Relaxed structures from a DFT study of CuO adsorbed on Cu(111)

They can include metastable forms and reference structures, such as a clean host or a free molecule. Learned potentials proposed many of the starting structures, and made any amorphous part.

A slab (Cu65O), relaxed in rev-vdW-DF2 with the first 32 atoms held:
66
Lattice="10.2041 0 0 -5.102 8.837 0 0 0 20" pbc="T T F"
Cu 1.276 0.736 6
Cu 3.826 0.736 6
Cu 6.378 0.736 6
Cu 8.929 0.736 6
Cu 0 2.946 6
Cu 2.551 2.946 6
Cu 5.102 2.946 6
Cu 7.653 2.946 6
Cu -1.276 5.155 6
Cu 1.275 5.155 6
Cu 3.826 5.155 6
Cu 6.378 5.155 6
Cu -2.551 7.364 6
Cu 0 7.364 6
Cu 2.551 7.364 6
Cu 5.102 7.364 6
Cu 0 0 8.083
Cu 2.551 0 8.083
Cu 5.102 0 8.083
Cu 7.653 0 8.083
Cu -1.276 2.209 8.083
Cu 1.275 2.209 8.083
Cu 3.826 2.209 8.083
Cu 6.378 2.209 8.083
Cu -2.551 4.418 8.083
Cu 0 4.418 8.083
Cu 2.551 4.418 8.083
Cu 5.102 4.418 8.083
Cu -3.827 6.628 8.083
Cu -1.276 6.628 8.083
Cu 1.276 6.628 8.083
Cu 3.826 6.628 8.083
Cu -0.023 1.478 10.149
Cu 7.623 1.477 10.14
Cu -1.302 3.691 10.147
Cu 3.807 3.685 10.146
Cu 6.348 3.684 10.14
Cu -2.553 5.922 10.125
Cu -0.015 5.917 10.14
Cu 2.524 5.91 10.131
Cu 5.08 5.904 10.143
Cu 1.241 8.128 10.143
Cu 2.525 1.486 10.159
Cu 5.071 1.5 10.167
Cu 1.256 3.695 10.159
Cu -3.851 8.095 10.189
Cu -1.329 8.117 10.195
Cu 3.823 8.097 10.184
Cu 6.466 5.11 12.091
Cu 1.246 0.785 12.201
Cu 3.795 0.768 12.224
Cu 6.332 0.77 12.217
Cu 8.883 0.759 12.209
Cu 7.64 2.93 12.204
Cu -0.024 2.954 12.219
Cu 2.522 2.964 12.244
Cu -1.24 5.154 12.172
Cu 1.233 5.18 12.22
Cu 3.704 5.159 12.154
Cu -0.035 7.393 12.214
Cu 2.481 7.395 12.204
Cu 5.055 2.999 12.309
Cu 5.002 7.405 12.318
Cu -2.561 7.399 12.367
O 6.261 6.517 13.518
Cu 5.146 4.983 14.028

A slab (Cu65O), relaxed in rev-vdW-DF2 with the first 32 atoms held:
66
Lattice="10.2041 0 0 -5.102 8.837 0 0 0 20" pbc="T T F"
Cu 1.276 0.736 6
Cu 3.826 0.736 6
Cu 6.378 0.736 6
Cu 8.929 0.736 6
Cu 0 2.946 6
Cu 2.551 2.946 6
Cu 5.102 2.946 6
Cu 7.653 2.946 6
Cu -1.276 5.155 6
Cu 1.275 5.155 6
Cu 3.826 5.155 6
Cu 6.378 5.155 6
Cu -2.551 7.364 6
Cu 0 7.364 6
Cu 2.551 7.364 6
Cu 5.102 7.364 6
Cu 0 0 8.083
Cu 2.551 0 8.083
Cu 5.102 0 8.083
Cu 7.653 0 8.083
Cu -1.276 2.209 8.083
Cu 1.275 2.209 8.083
Cu 3.826 2.209 8.083
Cu 6.378 2.209 8.083
Cu -2.551 4.418 8.083
Cu 0 4.418 8.083
Cu 2.551 4.418 8.083
Cu 5.102 4.418 8.083
Cu -3.827 6.628 8.083
Cu -1.276 6.628 8.083
Cu 1.276 6.628 8.083
Cu 3.826 6.628 8.083
Cu 5.071 1.478 10.14
Cu 7.63 1.479 10.149
Cu 1.256 3.685 10.146
Cu 3.797 3.684 10.14
Cu 6.35 3.691 10.147
Cu -2.566 5.917 10.14
Cu -0.027 5.91 10.132
Cu 2.528 5.905 10.143
Cu 5.1 5.922 10.124
Cu -1.311 8.128 10.143
Cu -0.027 1.487 10.159
Cu 2.52 1.5 10.167
Cu -1.295 3.695 10.159
Cu -3.88 8.117 10.194
Cu 1.272 8.097 10.184
Cu 3.801 8.096 10.189
Cu 3.914 5.111 12.09
Cu 1.243 0.769 12.224
Cu 3.78 0.771 12.217
Cu 6.332 0.759 12.209
Cu 8.899 0.786 12.201
Cu 5.089 2.931 12.204
Cu -0.03 2.965 12.244
Cu 7.628 2.954 12.219
Cu -1.318 5.181 12.22
Cu 1.152 5.159 12.155
Cu 6.412 5.155 12.172
Cu -2.586 7.393 12.213
Cu -0.071 7.395 12.204
Cu 2.504 2.999 12.308
Cu 2.451 7.405 12.318
Cu 5.092 7.399 12.366
O 3.71 6.517 13.518
Cu 2.596 4.983 14.029

A slab (Cu65O), relaxed in rev-vdW-DF2 with the first 32 atoms held:
66
Lattice="10.2041 0 0 -5.102 8.837 0 0 0 20" pbc="T T F"
Cu 1.276 0.736 6
Cu 3.826 0.736 6
Cu 6.378 0.736 6
Cu 8.929 0.736 6
Cu 0 2.946 6
Cu 2.551 2.946 6
Cu 5.102 2.946 6
Cu 7.653 2.946 6
Cu -1.276 5.155 6
Cu 1.275 5.155 6
Cu 3.826 5.155 6
Cu 6.378 5.155 6
Cu -2.551 7.364 6
Cu 0 7.364 6
Cu 2.551 7.364 6
Cu 5.102 7.364 6
Cu 0 0 8.083
Cu 2.551 0 8.083
Cu 5.102 0 8.083
Cu 7.653 0 8.083
Cu -1.276 2.209 8.083
Cu 1.275 2.209 8.083
Cu 3.826 2.209 8.083
Cu 6.378 2.209 8.083
Cu -2.551 4.418 8.083
Cu 0 4.418 8.083
Cu 2.551 4.418 8.083
Cu 5.102 4.418 8.083
Cu -3.827 6.628 8.083
Cu -1.276 6.628 8.083
Cu 1.276 6.628 8.083
Cu 3.826 6.628 8.083
Cu 7.637 1.489 10.131
Cu -1.301 3.687 10.122
Cu 6.35 3.69 10.146
Cu -0.025 5.912 10.138
Cu 1.271 8.123 10.116
Cu 3.811 8.115 10.138
Cu -0.013 1.492 10.15
Cu 2.544 1.477 10.188
Cu 5.061 1.473 10.181
Cu 1.245 3.707 10.165
Cu 3.797 3.696 10.156
Cu -2.582 5.914 10.159
Cu 2.508 5.896 10.175
Cu 5.066 5.899 10.153
Cu -3.833 8.1 10.178
Cu -1.313 8.12 10.152
Cu 0.072 7.472 12.107
Cu 1.217 0.768 12.207
Cu 6.404 0.8 12.185
Cu 8.908 0.754 12.208
Cu -0.033 2.962 12.238
Cu 2.508 2.97 12.222
Cu 5.057 2.965 12.212
Cu 7.614 2.952 12.207
Cu -1.34 5.077 12.152
Cu 6.318 5.149 12.199
Cu 3.771 5.168 12.226
Cu 2.556 7.387 12.207
Cu 5.065 7.373 12.206
Cu 1.196 5.188 12.317
Cu -2.614 7.332 12.317
Cu 3.81 0.769 12.369
O -1.26 7.99 13.566
Cu -0.534 6.252 14.037
